Relaxed crystal structures

Sr7CaTa16O48 (Cm), relaxed in r2SCANh:
{"group": "Cm", "cell": {"a": 11.171, "b": 15.207, "c": 12.364, "beta": 116.8}, "sites": [["Sr", "2a", 0, 0, 0], ["Sr", "2a", 0.0373, 0, 0.4997], ["Sr", "2a", 0.4993, 0, 0.9988], ["Sr", "4b", 0.4608, 0.25, 0.4209], ["Sr", "4b", 0.4972, 0.25, 0.92], ["Ca", "2a", 0.5401, 0, 0.4996], ["Ta", "4b", 0.1585, 0.3778, 0.3179], ["Ta", "4b", 0.1619, 0.1223, 0.3186], ["Ta", "4b", 0.1943, 0.1228, 0.8164], ["Ta", "4b", 0.1945, 0.3777, 0.8171], ["Ta", "4b", 0.302, 0.1275, 0.1018], ["Ta", "4b", 0.3028, 0.3726, 0.103], ["Ta", "4b", 0.3355, 0.373, 0.6024], ["Ta", "4b", 0.3394, 0.1264, 0.6025], ["O", "2a", 0.1134, 0, 0.3306], ["O", "2a", 0.2535, 0, 0.83], ["O", "2a", 0.3054, 0, 0.6069], ["O", "2a", 0.3365, 0, 0.1051], ["O", "2a", 0.6099, 0, 0.3335], ["O", "2a", 0.7556, 0, 0.8319], ["O", "2a", 0.8023, 0, 0.6061], ["O", "2a", 0.8353, 0, 0.1052], ["O", "4b", 0.0336, 0.0999, 0.6734], ["O", "4b", 0.0365, 0.4016, 0.6713], ["O", "4b", 0.1271, 0.1082, 0.9353], ["O", "4b", 0.1267, 0.392, 0.9352], ["O", "4b", 0.1485, 0.3606, 0.4851], ["O", "4b", 0.1532, 0.1414, 0.4841], ["O", "4b", 0.1597, 0.2503, 0.8131], ["O", "4b", 0.176, 0.1005, 0.1736], ["O", "4b", 0.1757, 0.4002, 0.1748], ["O", "4b", 0.1917, 0.2501, 0.317], ["O", "4b", 0.2421, 0.2502, 0.0891], ["O", "4b", 0.3218, 0.1493, 0.7458], ["O", "4b", 0.322, 0.3498, 0.7472], ["O", "4b", 0.3444, 0.3925, 0.4362], ["O", "4b", 0.3487, 0.105, 0.4358], ["O", "4b", 0.3694, 0.1421, 0.9833], ["O", "4b", 0.3696, 0.358, 0.9843], ["O", "4b", 0.3821, 0.25, 0.5882], ["O", "4b", 0.4617, 0.1508, 0.2453], ["O", "4b", 0.4628, 0.3507, 0.2462]]}
